Relaxed point defects in In3AsO7 (C2221)

Each is one defect in a periodic cell, named by the atoms that it adds and removes. Nearby atoms may have rearranged, and its site needn't be the most stable one. Unless it was free, the lattice is the bulk crystal's, which may come from another functional.

As in place of one O atom (As9In24O55, charge +4, atomic moments summing to 0.8 μB), loosely relaxed in r2SCAN:
88
Lattice="-7.1255 0 7.0185 -7.1255 0 -7.0185 0 -9.9963 7.0185" pbc="T T T"
O -7.332 -1.348 -5.232
O -5.022 -1.152 -3.705
As -10.708 -0.041 -3.459
O -5.971 -3.678 -3.215
O -7.174 -5.608 -1.781
In -9.031 -2.458 -1.771
O -7.26 -1.296 -1.771
O -3.759 -0.417 -1.776
In -5.34 -2.182 -1.677
O -10.937 -0.441 -1.721
As -6.97 -4.929 -0.207
O -8.523 -3.968 -0.134
O -6.05 -3.495 0.013
As -10.708 -0.002 0.021
In -7.268 -0.044 0.007
As -3.582 -0.002 -0.047
O -5.482 -5.951 0.054
O -9.54 -1.398 0.092
O -2.558 -1.444 0.114
O -12.16 -1.124 0.245
O -5.131 -0.978 0.175
O -7.863 -6.311 0.585
O -10.343 -6.496 1.376
O -6.902 -8.736 1.744
In -5.217 -7.468 1.733
In -8.951 -8.299 1.792
O -3.405 -6.423 1.76
O -10.936 -3.734 1.792
O -3.69 -3.717 1.75
In -12.761 -2.584 1.76
In -9.041 -2.602 1.773
In -1.848 -2.611 1.759
In -5.361 -2.377 1.784
O -7.307 -1.456 1.752
As -8.901 -5.539 1.871
O -8.425 -6.688 3.127
O -12.739 -6.109 3.295
O -5.182 -0.899 3.337
O -5.539 -6.005 3.383
O -2.713 -1.585 3.412
O -9.527 -1.356 3.421
As -3.579 -9.986 3.491
In -3.415 -5.024 3.482
In -7.276 -0.054 3.489
In -6.907 -9.952 3.555
O -4.783 -8.633 3.592
O -11.546 -8.442 3.596
As -6.947 -4.808 3.625
O -5.937 -3.422 3.615
In -11.083 -4.718 3.731
O -1.449 -3.913 3.654
O -8.586 -3.816 3.728
O -9.092 -9.175 3.778
In -8.76 -7.457 5.215
In -1.617 -7.459 5.223
In -12.352 -7.357 5.228
O -10.505 -6.218 5.201
O -7.154 -5.513 5.215
O -3.702 -3.576 5.226
O -6.958 -8.569 5.308
In -5.267 -7.35 5.253
O -3.368 -6.274 5.279
In -9.037 -2.384 5.315
In -5.295 -2.177 5.264
O -7.234 -1.261 5.308
O -10.862 -3.504 5.425
O -1.98 -8.969 6.787
O -9.25 -8.895 6.792
O -5.938 -3.674 6.762
O -11.887 -8.615 6.912
O -4.556 -8.511 6.897
In -3.952 -4.859 6.883
O -8.571 -3.864 6.882
In -14.056 -9.927 6.97
As -7.167 -5.007 7.012
In -10.523 -5.034 7.061
O -8.33 -6.353 7.163
O -5.701 -6.152 7.172
In -8.916 -7.742 8.738
O -10.509 -9.555 8.767
O -3.447 -9.648 8.767
O -7.019 -8.739 8.764
In -5.196 -7.624 8.757
O -7.063 -4.471 8.758
O -8.265 -6.392 10.29
As -7.143 -5.032 10.463
O -9.254 -8.876 10.716
O -6.937 -8.553 12.206

As in place of one O atom (As9In24O55, charge +6, atomic moments summing to 0.8 μB), loosely relaxed in r2SCAN:
88
Lattice="-7.1255 0 7.0185 -7.1255 0 -7.0185 0 -9.9963 7.0185" pbc="T T T"
O -7.139 -1.265 -5.327
As -7.132 -4.866 -3.465
O -7.129 -1.292 -1.991
In -9.003 -2.309 -1.901
In -5.247 -2.286 -1.916
O -10.529 -0.507 -1.803
O -3.742 -0.479 -1.805
O -7.113 -4.369 -1.534
In -7.11 -9.875 -0.053
In -7.107 -0.075 -0.096
As -10.601 -0.005 -0.072
As -3.639 -0.025 -0.059
O -5.831 -6.267 -0.025
O -8.46 -6.246 -0.004
As -7.14 -5.09 0
O -9.081 -1.195 0.079
O -5.163 -1.24 0.067
O -11.634 -1.465 0.183
O -2.602 -1.473 0.158
O -8.323 -3.952 0.888
O -6.004 -4.06 1.022
O -7.11 -8.552 1.63
In -5.176 -7.686 1.646
In -12.719 -2.68 1.641
In -1.575 -2.678 1.646
In -9.054 -7.701 1.661
O -3.491 -6.477 1.701
O -10.927 -3.845 1.712
O -3.379 -3.849 1.723
O -10.72 -6.474 1.77
In -9.72 -2.18 1.822
In -4.632 -2.224 1.826
O -7.102 -1.682 1.872
As -7.209 -3.346 2.204
O -11.548 -1.488 3.116
O -2.709 -1.512 3.13
O -8.405 -6.431 3.285
O -5.579 -6.324 3.33
In -7.121 -9.841 3.417
O -8.541 -3.516 3.383
As -10.682 -9.965 3.489
As -3.561 -9.938 3.489
O -9.173 -8.976 3.512
O -5.076 -8.959 3.507
In -3.309 -5.097 3.497
In -10.978 -5.038 3.503
O -5.904 -3.542 3.476
O -9.127 -0.975 3.487
O -5.123 -1.009 3.493
O -12.978 -6.154 3.557
O -1.281 -6.151 3.56
As -7.029 -5.418 3.554
O -12.922 -3.654 3.563
O -1.335 -3.659 3.562
In -7.121 -0.096 3.582
O -11.731 -8.549 3.69
O -2.522 -8.518 3.681
In -8.853 -7.461 5.198
In -5.357 -7.48 5.238
O -10.617 -6.308 5.234
O -7.107 -5.602 5.245
O -7.112 -8.6 5.286
In -1.763 -7.455 5.287
In -12.464 -7.447 5.281
O -3.596 -6.336 5.284
O -3.497 -3.651 5.278
O -10.765 -3.635 5.288
In -9.015 -2.366 5.266
In -5.223 -2.365 5.295
O -7.121 -1.353 5.439
O -12.086 -8.942 6.843
O -9.428 -8.688 6.788
O -4.861 -8.735 6.827
O -8.435 -3.833 6.756
O -5.82 -3.826 6.762
O -2.174 -8.94 6.856
In -10.373 -5.092 6.997
As -7.11 -5.07 7.031
In -3.814 -5.101 7.02
O -8.41 -6.302 7.193
O -5.791 -6.285 7.217
O -10.461 -9.589 8.722
O -3.786 -9.618 8.729
O -7.118 -8.877 8.791
In -8.931 -7.722 8.768
In -5.299 -7.713 8.795
O -7.132 -4.528 8.759
O -7.121 -8.596 12.163

As in place of one In atom (As9In23O56, charge +2), loosely relaxed in r2SCAN:
88
Lattice="-7.1255 0 7.0185 -7.1255 0 -7.0185 0 -9.9963 7.0185" pbc="T T T"
O -7.285 -1.422 -5.364
O -9.467 -1.316 -3.71
O -5.149 -0.957 -3.671
In -7.268 -0.09 -3.609
O -6.95 -5.443 -1.757
In -9.101 -2.392 -1.758
In -5.373 -2.229 -1.757
O -7.306 -1.197 -1.761
O -10.679 -0.5 -1.759
O -3.598 -0.52 -1.757
O -8.564 -3.851 -0.163
O -5.934 -3.601 -0.148
In -10.593 -5.081 -0.017
As -7.108 -4.992 -0.008
In -3.671 -4.941 0.002
As -3.542 -0.027 -0.018
O -8.372 -6.339 0.077
O -12.123 -1.146 0.147
O -5.151 -0.953 0.15
In -7.255 -0.049 0.067
O -5.672 -6.136 0.205
O -2.588 -1.492 0.189
O -9.483 -1.323 0.191
In -8.894 -7.694 1.712
O -10.57 -6.394 1.749
O -10.862 -3.727 1.671
In -8.949 -2.711 1.747
In -12.653 -2.598 1.725
O -6.954 -8.701 1.766
In -5.168 -7.586 1.832
O -3.448 -6.39 1.768
O -7.097 -4.59 1.759
O -3.744 -3.72 1.825
In -1.82 -2.725 1.751
In -5.525 -2.579 1.755
O -7.286 -1.412 1.832
O -8.175 -6.442 3.273
O -12.798 -6.142 3.303
O -9.703 -1.484 3.32
O -1.225 -6.351 3.424
O -4.999 -1.13 3.353
As -10.673 -9.97 3.512
In -3.548 -5.052 3.531
As -14.242 -4.998 3.509
As -7.213 -4.981 3.535
In -10.827 -4.92 3.506
As -10.672 -0.025 3.523
O -8.696 -3.906 3.579
O -13.047 -3.609 3.643
O -9.166 -8.852 3.681
O -11.83 -8.622 3.676
O -5.571 -6.22 3.743
O -1.439 -3.858 3.664
O -6.016 -3.666 3.682
O -4.56 -8.46 3.856
O -6.736 -8.326 5.28
In -1.6 -7.513 5.254
As -5.179 -7.422 5.271
In -12.425 -7.275 5.261
In -8.671 -7.315 5.25
O -3.518 -6.498 5.268
O -10.55 -6.247 5.26
O -7.466 -5.34 5.257
O -3.68 -3.685 5.266
O -10.867 -3.566 5.262
In -9.089 -2.43 5.268
In -5.361 -2.37 5.262
O -7.264 -1.316 5.256
O -4.566 -8.459 6.68
O -9.178 -8.86 6.841
O -11.855 -8.639 6.85
O -5.58 -6.205 6.79
O -6.057 -3.644 6.829
O -1.999 -8.999 6.855
O -8.708 -3.913 6.942
In -14.105 -9.972 6.988
As -10.674 -9.977 7.012
As -7.208 -4.99 6.979
O -8.198 -6.442 7.233
O -3.574 -9.428 8.727
In -5.166 -7.585 8.709
O -10.705 -9.428 8.815
O -6.953 -8.693 8.752
In -8.894 -7.686 8.815
O -7.1 -4.6 8.758
In -7.007 -9.986 10.537
O -9.122 -8.993 10.682
O -6.927 -8.601 12.273

As in place of one In atom (As9In23O56, charge +1, atomic moments summing to 0.9 μB), loosely relaxed in r2SCAN:
88
Lattice="-7.1255 0 7.0185 -7.1255 0 -7.0185 0 -9.9963 7.0185" pbc="T T T"
O -7.32 -1.407 -5.317
O -5.133 -0.967 -3.667
In -7.236 -0.082 -3.576
As -7.132 -4.979 -3.503
O -6.084 -3.511 -3.365
O -6.991 -5.434 -1.757
In -9.149 -2.43 -1.761
In -5.395 -2.257 -1.757
O -7.343 -1.257 -1.76
O -10.715 -0.485 -1.758
O -3.609 -0.516 -1.759
O -8.686 -3.947 -0.199
O -6.091 -3.505 -0.147
As -7.142 -4.972 -0.015
In -3.578 -4.986 -0.002
As -3.518 -0.055 -0.004
O -8.2 -6.442 0.112
In -7.262 -0.091 0.06
O -5.594 -6.023 0.169
O -2.539 -1.505 0.178
O -9.554 -1.373 0.191
O -12.179 -1.067 0.159
O -5.12 -0.969 0.157
In -8.856 -7.701 1.734
In -5.162 -7.528 1.745
O -10.497 -6.4 1.738
O -7.253 -4.522 1.738
O -10.884 -3.72 1.728
In -8.934 -2.773 1.743
O -6.922 -8.71 1.764
O -3.371 -6.399 1.761
O -3.76 -3.717 1.773
In -1.808 -2.774 1.755
In -12.664 -2.568 1.751
In -5.535 -2.558 1.753
O -7.321 -1.406 1.805
O -8.171 -6.454 3.326
O -12.723 -6.031 3.335
O -5.608 -6.027 3.303
O -9.689 -1.517 3.318
O -2.447 -1.389 3.309
O -5.059 -1.059 3.343
As -10.673 -9.971 3.508
In -10.687 -4.99 3.507
As -7.123 -5.006 3.507
In -3.612 -5.035 3.516
As -10.642 -0.054 3.506
O -9.136 -8.912 3.678
O -11.757 -8.555 3.672
O -8.688 -3.956 3.653
O -1.561 -3.949 3.695
O -6.097 -3.539 3.651
O -4.557 -8.472 3.82
O -6.765 -8.57 5.272
As -5.163 -7.61 5.262
In -1.566 -7.463 5.261
In -8.61 -7.349 5.264
In -12.414 -7.242 5.258
O -3.462 -6.417 5.255
O -10.482 -6.285 5.262
O -7.17 -5.424 5.26
O -10.908 -3.603 5.261
O -3.779 -3.649 5.259
In -9.096 -2.477 5.259
In -5.403 -2.312 5.261
O -7.312 -1.288 5.258
O -4.537 -8.466 6.701
O -1.996 -8.997 6.843
O -9.148 -8.9 6.849
O -11.769 -8.557 6.847
O -8.689 -3.965 6.871
O -6.101 -3.538 6.868
In -14.19 -9.987 7.001
As -10.688 -9.972 7.015
As -7.128 -5.006 7.011
In -3.618 -5.036 7.003
O -8.154 -6.464 7.2
O -5.603 -6.026 7.213
O -3.55 -9.439 8.725
O -10.691 -9.442 8.814
O -6.92 -8.712 8.756
In -8.854 -7.702 8.79
In -5.162 -7.526 8.772
O -7.238 -4.522 8.783
O -8.201 -6.441 10.409
In -7.038 -9.98 10.535
O -9.131 -8.998 10.693
O -6.9 -8.599 12.275

In in place of one O atom (As8In25O55, charge +1), loosely relaxed in r2SCAN:
88
Lattice="-7.1255 0 7.0185 -7.1255 0 -7.0185 0 -9.9963 7.0185" pbc="T T T"
O -6.86 -1.337 -5.261
O -9.091 -0.995 -3.646
In -7.13 -0.028 -3.447
O -8.143 -3.525 -3.332
O -7.521 -5.547 -1.82
In -8.934 -2.26 -1.756
O -10.632 -0.51 -1.77
O -3.3 -0.411 -1.751
In -5.176 -2.522 -1.731
O -6.949 -1.348 -1.739
O -8.184 -3.431 -0.157
O -5.106 -3.948 -0.052
As -7.566 -5.029 0.038
As -10.709 -0.067 0
In -7.007 -0.096 0.014
In -5.29 -6.035 0.066
O -4.699 -1.35 0.109
O -8.996 -6.027 0.196
O -11.623 -1.589 0.152
O -2.044 -1.088 0.212
O -9.118 -0.985 0.185
O -3.896 -6.397 1.718
O -10.514 -3.744 1.747
In -5.246 -2.752 1.738
O -7.363 -8.69 1.799
In -9.195 -7.587 1.826
O -7.184 -4.411 1.818
O -3.226 -3.663 1.824
In -12.395 -2.706 1.802
In -8.707 -2.581 1.796
In -1.481 -2.503 1.846
O -6.894 -1.429 1.783
In -5.346 -8.008 1.923
O -10.961 -6.429 1.869
O -1.635 -6.018 3.176
O -6.122 -6.466 3.296
O -4.499 -1.535 3.31
O -9.161 -1.032 3.269
O -8.677 -6.038 3.362
O -11.74 -1.491 3.442
In -7.194 -0.009 3.44
In -10.67 -4.985 3.509
As -7.142 -4.971 3.517
In -3.57 -4.985 3.505
As -0.065 -5.046 3.506
As -10.69 -0.046 3.529
As -3.548 -0.047 3.487
O -2.569 -8.539 3.567
O -9.764 -8.521 3.727
O -5.564 -3.972 3.656
O -5.127 -9.031 3.795
O -12.734 -4.056 3.765
O -8.158 -3.519 3.767
In -12.634 -7.689 5.063
O -10.413 -3.441 5.094
In -5.615 -7.41 5.237
In -1.893 -7.298 5.185
O -3.799 -6.331 5.201
In -5.121 -2.424 5.228
In -8.813 -2.143 5.226
O -6.897 -1.253 5.25
O -7.363 -8.628 5.31
In -8.975 -7.295 5.291
O -10.787 -6.143 5.339
O -7.179 -5.492 5.277
O -3.372 -3.657 5.282
O -12.316 -9.114 6.832
O -5.038 -8.878 6.83
O -5.641 -3.875 6.817
O -2.405 -8.571 6.886
O -9.818 -8.498 6.884
In -10.095 -4.535 6.892
O -8.191 -3.544 6.856
As -3.539 -9.972 7.013
In -0.109 -9.946 7.007
In -3.816 -5.076 7.024
As -7.059 -4.98 7.023
O -5.914 -6.355 7.162
O -8.56 -6.061 7.214
O -7.34 -8.718 8.687
In -5.435 -7.737 8.737
In -9.151 -7.56 8.718
O -10.935 -9.62 8.794
O -3.593 -9.531 8.768
O -6.975 -4.497 8.773
O -6.201 -6.541 10.346
O -5.161 -9.087 10.591
O -7.407 -8.647 12.199

In in place of one O atom (As8In25O55, charge +3), loosely relaxed in r2SCAN:
88
Lattice="-7.1255 0 7.0185 -7.1255 0 -7.0185 0 -9.9963 7.0185" pbc="T T T"
O -7.339 -1.374 -5.297
O -5.045 -1.097 -3.732
As -10.69 -0.003 -3.479
As -7.153 -4.994 -3.433
O -5.936 -3.664 -3.249
In -9.074 -2.438 -1.755
O -7.256 -1.307 -1.788
O -3.783 -0.467 -1.768
In -5.29 -2.197 -1.744
O -10.928 -0.391 -1.748
O -7.14 -5.428 -1.624
O -5.902 -3.425 -0.112
O -5.303 -6.05 0.04
As -6.701 -4.962 0.023
O -9.063 -3.848 0.014
O -9.444 -1.239 0.022
In -7.284 -0.027 0
As -3.582 -0.048 -0.016
O -8.225 -6.848 0.249
O -2.765 -1.622 0.15
O -12.097 -1.161 0.205
O -5.192 -0.892 0.188
In -8.873 -5.336 1.488
In -8.953 -8.154 1.712
In -9.153 -2.426 1.718
In -5.392 -2.411 1.725
O -6.889 -8.772 1.793
In -5.195 -7.516 1.792
O -3.383 -6.466 1.782
O -3.676 -3.765 1.758
O -10.973 -3.724 1.817
In -12.761 -2.58 1.781
In -1.855 -2.636 1.783
O -7.325 -1.406 1.757
O -10.482 -6.492 2.04
O -7.875 -6.462 3.093
O -8.571 -4.076 3.251
O -5.123 -0.999 3.309
O -1.224 -6.325 3.428
O -12.868 -6.161 3.402
O -5.464 -5.975 3.407
O -2.545 -1.449 3.42
In -7.003 -9.983 3.545
As -3.581 -9.972 3.515
In -3.359 -5.069 3.477
O -6.131 -3.518 3.488
O -9.536 -1.378 3.457
In -7.224 -0.02 3.492
O -4.735 -8.605 3.63
O -11.696 -8.536 3.612
As -6.975 -5.023 3.637
In -11.059 -4.91 3.618
O -9.105 -8.982 3.722
O -1.438 -3.851 3.718
O -3.789 -3.501 5.022
In -12.357 -7.389 5.246
In -8.688 -7.418 5.198
O -10.453 -6.291 5.195
In -5.367 -2.183 5.172
O -6.924 -8.569 5.347
In -1.621 -7.467 5.347
In -5.22 -7.364 5.299
O -3.411 -6.224 5.324
O -7.181 -5.485 5.284
O -10.784 -3.596 5.268
In -9.087 -2.381 5.324
O -7.276 -1.31 5.285
O -1.956 -9.249 6.766
O -9.289 -8.783 6.8
In -4.002 -4.688 6.775
O -5.956 -3.632 6.78
O -11.941 -8.643 6.949
O -4.411 -8.454 6.916
O -8.541 -3.843 6.858
In -14.052 -9.945 6.987
As -10.703 -9.94 7.01
In -10.42 -5.075 7.037
As -7.149 -4.988 7.086
O -8.313 -6.325 7.225
O -5.667 -6.1 7.208
O -10.465 -9.588 8.781
O -3.414 -9.624 8.784
O -7.001 -8.696 8.762
In -8.876 -7.719 8.812
In -5.17 -7.591 8.773
O -7.133 -4.473 8.817
O -9.245 -8.88 10.761
O -6.927 -8.612 12.195

In in place of one O atom (As8In25O55, charge +5), loosely relaxed in r2SCAN:
88
Lattice="-7.1255 0 7.0185 -7.1255 0 -7.0185 0 -9.9963 7.0185" pbc="T T T"
O -6.945 -1.37 -5.136
O -9.205 -1.124 -3.621
As -3.563 -0.051 -3.467
In -7.293 0.001 -3.396
O -8.251 -3.686 -3.233
In -5.185 -2.477 -1.769
In -8.952 -2.261 -1.757
O -7.005 -1.361 -1.724
O -3.267 -0.461 -1.745
O -10.68 -0.442 -1.747
O -6.962 -5.644 -1.567
As -7.529 -4.922 -0.083
O -5.69 -3.967 -0.089
O -8.284 -3.429 -0.056
O -8.92 -5.993 -0.024
In -6.952 -0.084 0.008
As -10.63 -0.037 0.022
As -3.483 -0.047 0.014
O -4.633 -1.449 0.075
O -12.086 -1.037 0.094
O -9.236 -1.06 0.188
O -2.015 -1.143 0.206
In -4.988 -5.91 0.339
O -6.906 -5.539 1.42
O -3.286 -3.753 1.665
O -10.602 -3.69 1.683
In -5.231 -2.691 1.71
In -12.432 -2.595 1.743
O -6.938 -1.449 1.689
O -7.373 -8.773 1.844
In -9.084 -7.544 1.793
O -10.863 -6.431 1.798
In -8.842 -2.476 1.791
In -1.522 -2.546 1.838
O -3.839 -6.479 1.942
In -5.391 -8.038 2.122
O -4.665 -1.448 3.335
O -9.111 -0.975 3.258
O -8.724 -6.056 3.419
O -1.46 -6.116 3.398
In -10.759 -5.008 3.442
O -5.573 -4.101 3.42
O -8.058 -3.612 3.408
O -11.619 -1.551 3.403
In -7.052 -0.057 3.406
O -6.2 -6.635 3.488
As -7.109 -5.106 3.531
In -3.454 -4.973 3.543
As -3.556 -0.03 3.489
O -2.645 -8.524 3.588
O -9.599 -8.612 3.693
O -12.759 -3.967 3.726
O -5.159 -9.152 3.892
In -12.726 -7.548 5.001
O -10.412 -3.502 5.059
In -8.818 -2.162 5.124
In -1.919 -7.411 5.229
O -3.791 -6.32 5.203
In -5.179 -2.391 5.213
O -6.949 -1.289 5.203
In -5.542 -7.5 5.326
In -8.99 -7.32 5.28
O -7.24 -5.354 5.282
O -3.446 -3.58 5.267
O -7.368 -8.633 5.42
O -10.919 -6.161 5.43
In -9.913 -4.541 6.76
O -5.607 -3.792 6.847
O -8.125 -3.499 6.814
O -4.994 -8.95 6.856
O -2.354 -8.625 6.923
O -9.907 -8.456 6.885
In -0.131 -9.941 7.023
O -12.687 -7.888 7.037
In -3.789 -5.073 6.997
As -7.005 -4.938 7.016
O -5.865 -6.299 7.159
O -8.52 -6.083 7.221
O -7.29 -8.706 8.701
In -5.35 -7.753 8.708
O -10.948 -9.571 8.774
O -3.6 -9.595 8.772
In -9.094 -7.573 8.785
O -7.069 -4.457 8.771
O -6.012 -6.406 10.298
As -7.104 -5.015 10.489
O -5.079 -8.968 10.597
O -7.364 -8.703 12.16

In in place of one O atom (As8In25O55, charge +2, atomic moments summing to 0.8 μB), loosely relaxed in r2SCAN:
88
Lattice="-7.1255 0 7.0185 -7.1255 0 -7.0185 0 -9.9963 7.0185" pbc="T T T"
O -6.87 -1.337 -5.256
O -4.682 -1.453 -3.577
O -9.065 -0.949 -3.589
In -7.038 -0.075 -3.433
O -8.17 -3.545 -3.316
O -7.414 -5.563 -1.79
O -10.711 -0.488 -1.767
O -3.3 -0.45 -1.76
In -5.143 -2.511 -1.716
In -8.931 -2.243 -1.747
O -6.93 -1.364 -1.708
O -8.165 -3.458 -0.182
As -7.566 -5.052 0.021
O -5.097 -3.942 -0.036
In -7.048 -0.08 0.01
As -10.72 -0.038 -0.002
In -5.265 -6.018 0.112
O -4.644 -1.372 0.126
O -8.959 -6.068 0.183
O -11.701 -1.51 0.156
O -2.014 -1.096 0.192
O -9.147 -0.998 0.164
O -3.893 -6.398 1.735
O -10.528 -3.747 1.74
In -5.243 -2.727 1.743
O -7.366 -8.711 1.814
In -9.201 -7.623 1.849
O -10.951 -6.437 1.83
O -7.228 -4.498 1.779
O -3.21 -3.655 1.835
In -12.401 -2.697 1.787
In -8.705 -2.604 1.768
O -6.91 -1.424 1.766
In -1.498 -2.464 1.865
In -5.367 -7.992 1.956
O -1.61 -6.037 3.221
O -9.198 -1.08 3.241
O -6.183 -6.497 3.304
O -4.443 -1.563 3.303
O -8.739 -6.038 3.425
In -10.725 -5.026 3.498
As -7.149 -4.988 3.519
As -0.044 -5.031 3.511
In -3.514 -4.936 3.531
As -10.685 -0.054 3.524
As -3.553 -0.046 3.487
O -5.56 -3.993 3.608
O -8.109 -3.505 3.728
O -5.079 -8.993 3.824
O -9.892 -8.463 3.773
O -12.739 -4.031 3.76
In -12.576 -7.732 4.991
O -10.401 -3.505 5.073
In -1.89 -7.312 5.18
O -3.79 -6.319 5.197
In -5.138 -2.405 5.223
In -8.809 -2.169 5.211
O -6.914 -1.227 5.221
O -7.356 -8.638 5.295
In -5.614 -7.403 5.256
In -8.978 -7.299 5.299
O -7.159 -5.476 5.277
O -3.383 -3.631 5.305
O -10.952 -6.225 5.389
O -12.309 -8.998 6.816
O -5.031 -8.901 6.85
O -5.636 -3.863 6.82
O -2.397 -8.582 6.86
O -9.783 -8.503 6.89
In -10.087 -4.504 6.916
O -8.183 -3.535 6.854
As -3.519 -9.984 7.011
In -0.109 -9.935 6.997
In -3.813 -5.078 7.022
As -7.059 -4.962 7.019
O -5.929 -6.351 7.166
O -8.587 -6.042 7.187
O -7.36 -8.698 8.669
In -5.44 -7.742 8.721
In -9.156 -7.541 8.723
O -10.954 -9.591 8.794
O -3.487 -9.539 8.771
O -6.987 -4.498 8.777
O -6.145 -6.512 10.35
In -7.268 -9.978 10.443
O -5.213 -9.133 10.503
O -9.606 -8.601 10.583
O -7.362 -8.599 12.216

In in place of one O atom (As8In25O55, charge +4, atomic moments summing to 0.8 μB), loosely relaxed in r2SCAN:
88
Lattice="-7.1255 0 7.0185 -7.1255 0 -7.0185 0 -9.9963 7.0185" pbc="T T T"
O -7.316 -1.364 -5.285
O -5.026 -1.126 -3.723
As -10.695 -0.005 -3.487
In -9.043 -2.419 -1.781
O -7.243 -1.289 -1.789
O -3.778 -0.433 -1.765
O -7.16 -5.47 -1.728
In -5.313 -2.208 -1.715
O -10.925 -0.403 -1.749
As -6.898 -5.025 -0.073
O -6.052 -3.484 -0.086
O -8.763 -3.931 0.04
O -9.48 -1.319 0.01
In -7.24 -0.01 -0.006
As -3.572 -0.023 -0.02
O -5.426 -6.044 0.061
O -2.633 -1.524 0.118
O -12.106 -1.167 0.211
O -5.148 -0.963 0.176
O -8.094 -6.596 0.257
In -8.95 -8.108 1.734
In -8.998 -5.265 1.666
O -3.675 -3.745 1.746
In -9.095 -2.387 1.732
In -5.411 -2.442 1.723
O -6.929 -8.74 1.77
In -5.231 -7.493 1.778
O -3.415 -6.463 1.754
O -10.888 -3.783 1.776
In -12.734 -2.58 1.766
In -1.851 -2.612 1.762
O -7.298 -1.374 1.755
O -10.493 -6.573 2.005
O -7.876 -6.422 3.096
O -5.114 -1.015 3.308
O -1.257 -6.312 3.359
O -12.881 -6.169 3.365
O -5.449 -5.986 3.449
O -8.532 -4.01 3.351
O -2.538 -1.443 3.41
In -6.987 -9.973 3.531
As -3.575 -9.981 3.516
In -3.347 -5.068 3.467
As -0.045 -5 3.513
O -6.072 -3.528 3.514
O -9.53 -1.392 3.48
In -7.205 -0.009 3.503
O -11.725 -8.553 3.617
O -4.753 -8.625 3.587
O -9.118 -8.968 3.727
As -6.943 -5.011 3.671
In -11.15 -4.887 3.682
O -1.434 -3.841 3.688
O -13.056 -3.668 3.744
O -3.733 -3.518 5.091
In -8.704 -7.426 5.222
O -10.486 -6.284 5.207
In -5.333 -2.18 5.188
O -6.93 -8.566 5.323
In -12.35 -7.412 5.264
In -5.21 -7.393 5.277
In -1.594 -7.433 5.322
O -3.383 -6.247 5.335
O -7.192 -5.499 5.294
O -10.819 -3.583 5.326
In -9.061 -2.408 5.309
O -7.254 -1.299 5.288
O -1.977 -9.076 6.798
O -9.269 -8.838 6.794
In -4.016 -4.748 6.772
O -5.945 -3.646 6.775
O -4.504 -8.496 6.919
O -8.552 -3.85 6.854
In -14.074 -9.956 6.993
As -10.702 -9.971 7.012
O -11.926 -8.655 6.966
In -10.473 -5.074 7.053
As -7.161 -4.999 7.071
O -8.33 -6.336 7.224
O -5.68 -6.119 7.2
O -10.421 -9.642 8.777
O -3.415 -9.612 8.778
O -7.023 -8.699 8.765
In -8.915 -7.747 8.791
In -5.205 -7.615 8.774
O -7.117 -4.459 8.789
O -9.246 -8.877 10.759
O -6.94 -8.591 12.221

In in place of one As atom (As7In25O56, charge -2), loosely relaxed in r2SCAN:
88
Lattice="-7.1255 0 7.0185 -7.1255 0 -7.0185 0 -9.9963 7.0185" pbc="T T T"
O -7.117 -1.409 -5.209
O -9.304 -1.236 -3.783
O -4.845 -1.23 -3.709
In -7.253 -0.006 -3.523
O -10.666 -0.67 -1.899
O -7.044 -5.513 -1.757
In -8.962 -2.362 -1.786
In -5.237 -2.302 -1.78
O -7.095 -1.272 -1.81
O -3.561 -0.518 -1.749
O -8.633 -3.981 -0.212
O -6.057 -3.563 -0.203
As -7.118 -5 -0.003
In -10.657 -4.91 -0.034
In -14.063 -0.017 0.002
In -10.653 0.001 0
As -3.58 -0.001 -0.001
O -12.261 -1.378 0.092
O -9.075 -1.383 0.104
O -8.236 -6.41 0.182
O -5.622 -6.017 0.219
O -4.876 -1.266 0.156
O -2.228 -1.209 0.177
O -10.709 -6.376 1.643
In -9.027 -7.679 1.743
O -3.569 -3.722 1.713
In -12.563 -2.66 1.74
In -1.683 -2.653 1.729
In -5.445 -2.641 1.704
O -7.165 -8.714 1.791
In -5.275 -7.662 1.803
O -7.193 -4.479 1.755
O -10.676 -3.678 1.788
In -8.786 -2.658 1.754
O -7.109 -1.384 1.816
O -3.572 -6.41 1.884
O -4.878 -1.287 3.232
O -12.844 -6.234 3.334
O -8.512 -6.231 3.312
O -5.842 -6.235 3.349
O -1.253 -6.241 3.343
O -9.347 -1.207 3.329
As -3.566 -9.936 3.538
As -14.201 -4.997 3.509
In -10.774 -5.001 3.508
As -7.189 -4.997 3.508
In -3.745 -5.001 3.507
As -3.573 -0.057 3.478
O -9.375 -8.771 3.682
O -12.824 -3.779 3.688
O -5.823 -3.776 3.666
O -8.491 -3.744 3.7
O -1.223 -3.726 3.675
O -4.889 -8.721 3.788
O -3.554 -3.588 5.127
O -7.134 -8.593 5.168
O -10.695 -6.32 5.23
In -5.258 -2.342 5.209
O -7.141 -1.293 5.208
In -5.452 -7.367 5.316
In -12.584 -7.345 5.283
In -8.804 -7.327 5.258
In -1.693 -7.328 5.285
O -3.59 -6.272 5.305
O -7.201 -5.51 5.261
In -9.013 -2.308 5.272
O -10.686 -3.619 5.373
O -2.334 -8.703 6.832
O -5.614 -3.986 6.798
O -8.227 -3.578 6.84
O -4.977 -8.811 6.864
O -12.268 -8.63 6.926
O -9.074 -8.607 6.912
In -7.222 -9.977 7.015
In -10.661 -5.082 7.05
As -7.117 -4.997 7.019
O -6.066 -6.444 7.214
O -8.638 -6.01 7.228
O -3.581 -9.476 8.765
O -7.116 -8.708 8.845
In -5.251 -7.701 8.797
In -8.977 -7.626 8.807
O -7.034 -4.488 8.773
O -10.675 -9.323 8.915
In -7.249 -9.987 10.54
O -4.874 -8.781 10.731
O -9.314 -8.743 10.795
O -7.146 -8.599 12.256
